Relaxed crystal structures

Cs2Hg3SiTe6 (C2/c), relaxed in r2SCAN:
{"group": "C2/c", "cell": {"a": 12.738, "b": 12.747, "c": 24.023, "beta": 97.49}, "sites": [["Cs", "8f", 0.9192, 0.1822, 0.4206], ["Cs", "8f", 0.6742, 0.9343, 0.4296], ["Hg", "4e", 0, 0.062, 0.25], ["Hg", "4e", 0, 0.5631, 0.25], ["Hg", "8f", 0.2506, 0.8107, 0.2553], ["Hg", "8f", 0.2774, 0.0661, 0.3677], ["Si", "8f", 0.0283, 0.8162, 0.382], ["Te", "8f", 0.8935, 0.9324, 0.3223], ["Te", "8f", 0.1357, 0.6912, 0.3275], ["Te", "8f", 0.1303, 0.2039, 0.3183], ["Te", "8f", 0.407, 0.9282, 0.3231], ["Te", "8f", 0.155, 0.9325, 0.4413], ["Te", "8f", 0.9282, 0.7062, 0.4436]]}

CsHgGaTe3 (C2/c), relaxed in r2SCAN:
{"group": "C2/c", "cell": {"a": 12.394, "b": 12.394, "c": 24.537, "beta": 97.26}, "sites": [["Cs", "8f", 0.9207, 0.1892, 0.4271], ["Cs", "8f", 0.6674, 0.9361, 0.4264], ["Hg", "4e", 0, 0.0557, 0.25], ["Hg", "4e", 0, 0.5694, 0.25], ["Hg", "8f", 0.2431, 0.8125, 0.2497], ["Ga", "8f", 0.2813, 0.0621, 0.375], ["Ga", "8f", 0.0323, 0.8125, 0.3776], ["Te", "8f", 0.8889, 0.9426, 0.325], ["Te", "8f", 0.149, 0.6825, 0.3247], ["Te", "8f", 0.1384, 0.1916, 0.3217], ["Te", "8f", 0.3971, 0.9329, 0.3214], ["Te", "8f", 0.1739, 0.938, 0.441], ["Te", "8f", 0.9222, 0.6863, 0.4406]]}

CsHgAlTe3 (C2/c), relaxed in r2SCAN:
{"group": "C2/c", "cell": {"a": 12.424, "b": 12.424, "c": 24.432, "beta": 97.3}, "sites": [["Cs", "8f", 0.9205, 0.1894, 0.4261], ["Cs", "8f", 0.667, 0.9361, 0.4255], ["Hg", "4e", 0, 0.0557, 0.25], ["Hg", "4e", 0, 0.5695, 0.25], ["Hg", "8f", 0.2431, 0.8126, 0.2497], ["Al", "8f", 0.2814, 0.0622, 0.3757], ["Al", "8f", 0.0324, 0.8126, 0.3783], ["Te", "8f", 0.8896, 0.9421, 0.3253], ["Te", "8f", 0.1484, 0.6833, 0.325], ["Te", "8f", 0.1393, 0.1909, 0.3218], ["Te", "8f", 0.3964, 0.9338, 0.3215], ["Te", "8f", 0.1738, 0.9381, 0.4411], ["Te", "8f", 0.9221, 0.6865, 0.4407]]}

Cs2BaHgSiTe5 (Pnma), relaxed in r2SCAN:
{"group": "Pnma", "cell": {"a": 9.558, "b": 12.021, "c": 14.319}, "sites": [["Cs", "8d", 0.0236, 0.5112, 0.6692], ["Ba", "4c", 0.103, 0.25, 0.9375], ["Hg", "4c", 0.3509, 0.25, 0.323], ["Si", "4c", 0.2067, 0.25, 0.5515], ["Te", "8d", 0.3265, 0.4172, 0.476], ["Te", "4c", 0.9551, 0.25, 0.5115], ["Te", "4c", 0.291, 0.25, 0.7193], ["Te", "4c", 0.1539, 0.25, 0.1811]]}

Cs4Hg3ZnGa4Te12 (C2/c), relaxed in r2SCAN:
{"group": "C2/c", "cell": {"a": 12.319, "b": 12.342, "c": 24.382, "beta": 97.35}, "sites": [["Cs", "8f", 0.9213, 0.1889, 0.4273], ["Cs", "8f", 0.6746, 0.9283, 0.4243], ["Zn", "4e", 0, 0.0548, 0.25], ["Hg", "4e", 0, 0.5701, 0.25], ["Hg", "8f", 0.2457, 0.8115, 0.2521], ["Ga", "8f", 0.277, 0.0645, 0.3741], ["Ga", "8f", 0.0284, 0.8167, 0.3765], ["Te", "8f", 0.891, 0.9478, 0.3186], ["Te", "8f", 0.1477, 0.6822, 0.3269], ["Te", "8f", 0.1306, 0.1859, 0.3156], ["Te", "8f", 0.3992, 0.9349, 0.3236], ["Te", "8f", 0.1692, 0.9427, 0.4412], ["Te", "8f", 0.9118, 0.6959, 0.4395]]}

Cs4Hg3ZnIn4Te12 (C2/c), relaxed in r2SCAN:
{"group": "C2/c", "cell": {"a": 12.681, "b": 12.694, "c": 24.534, "beta": 97.5}, "sites": [["Cs", "8f", 0.9212, 0.1866, 0.423], ["Cs", "8f", 0.678, 0.9256, 0.4205], ["Zn", "4e", 0, 0.0588, 0.25], ["Hg", "4e", 0, 0.5674, 0.25], ["Hg", "8f", 0.2483, 0.8123, 0.253], ["In", "8f", 0.2778, 0.0649, 0.3765], ["In", "8f", 0.0284, 0.8167, 0.3774], ["Te", "8f", 0.8864, 0.9516, 0.3143], ["Te", "8f", 0.1507, 0.6775, 0.3234], ["Te", "8f", 0.1266, 0.1905, 0.3138], ["Te", "8f", 0.404, 0.9308, 0.3226], ["Te", "8f", 0.1691, 0.9434, 0.4481], ["Te", "8f", 0.9106, 0.7003, 0.4467]]}

Cs4Hg3ZnIn2Ga2Te12 (C2/c), relaxed in r2SCAN:
{"group": "C2/c", "cell": {"a": 12.527, "b": 12.535, "c": 24.42, "beta": 97.38}, "sites": [["Cs", "8f", 0.9205, 0.187, 0.4224], ["Cs", "8f", 0.6771, 0.9276, 0.4233], ["Zn", "4e", 0, 0.0551, 0.25], ["Hg", "4e", 0, 0.5732, 0.25], ["Hg", "8f", 0.2438, 0.8123, 0.2535], ["In", "8f", 0.2781, 0.0648, 0.3761], ["Ga", "8f", 0.0274, 0.8181, 0.3777], ["Te", "8f", 0.8924, 0.9457, 0.3177], ["Te", "8f", 0.144, 0.6848, 0.3273], ["Te", "8f", 0.1269, 0.1907, 0.3125], ["Te", "8f", 0.4051, 0.9305, 0.3215], ["Te", "8f", 0.1619, 0.9383, 0.4449], ["Te", "8f", 0.9167, 0.7051, 0.4439]]}

Cs4Hg3ZnIn2Al2Te12 (C2/c), relaxed in r2SCAN:
{"group": "C2/c", "cell": {"a": 12.532, "b": 12.546, "c": 24.39, "beta": 97.45}, "sites": [["Cs", "8f", 0.9203, 0.1863, 0.422], ["Cs", "8f", 0.6776, 0.9275, 0.423], ["Zn", "4e", 0, 0.0547, 0.25], ["Hg", "4e", 0, 0.5726, 0.25], ["Hg", "8f", 0.2437, 0.812, 0.2534], ["In", "8f", 0.2782, 0.0644, 0.3759], ["Al", "8f", 0.0281, 0.8173, 0.3785], ["Te", "8f", 0.8936, 0.9446, 0.3179], ["Te", "8f", 0.1439, 0.6847, 0.3274], ["Te", "8f", 0.1269, 0.1905, 0.3126], ["Te", "8f", 0.4051, 0.93, 0.3215], ["Te", "8f", 0.1625, 0.9376, 0.445], ["Te", "8f", 0.9175, 0.7043, 0.444]]}

Cs4Hg3ZnIn2Al2Te12 (C2), relaxed in r2SCAN:
{"group": "C2", "cell": {"a": 12.556, "b": 12.545, "c": 24.39, "beta": 97.47}, "sites": [["Cs", "4c", 0.7756, 0.5, 0.1035], ["Cs", "4c", 0.5165, 0.2614, 0.1038], ["Cs", "4c", 0.6863, 0.8838, 0.2567], ["Cs", "4c", 0.9284, 0.1353, 0.2625], ["Hg", "4c", 0.863, 0.749, 0.4284], ["Hg", "4c", 0.1117, -0.0045, 0.4281], ["Hg", "4c", 0.3541, 0.7542, 0.4357], ["Zn", "4c", 0.1043, 0.5068, 0.4324], ["Al", "4c", 0.8962, 0.1257, 0.0617], ["Al", "4c", 0.0799, 0.7449, 0.303], ["In", "4c", 0.1417, 0.3719, 0.0589], ["In", "4c", 0.8313, 0.4978, 0.3045], ["Te", "2a", 0, 0.0019, 0], ["Te", "2a", 0, 0.5152, 0], ["Te", "4c", 0.2549, 0.2417, -0.0065], ["Te", "4c", 0.0321, 0.2426, 0.1289], ["Te", "4c", 0.7981, -0.0033, 0.1258], ["Te", "2b", 0, 0.6185, 0.5], ["Te", "2b", 0, 0.1189, 0.5], ["Te", "4c", 0.2531, 0.8844, 0.5065], ["Te", "4c", 0.9644, 0.8765, 0.3543], ["Te", "4c", 0.2118, 0.6201, 0.366], ["Te", "4c", 0.7046, 0.6366, 0.3568], ["Te", "4c", 0.9826, 0.3719, 0.3684], ["Te", "4c", 0.9489, 0.6227, 0.2355], ["Te", "4c", 0.1922, 0.8562, 0.2377]]}
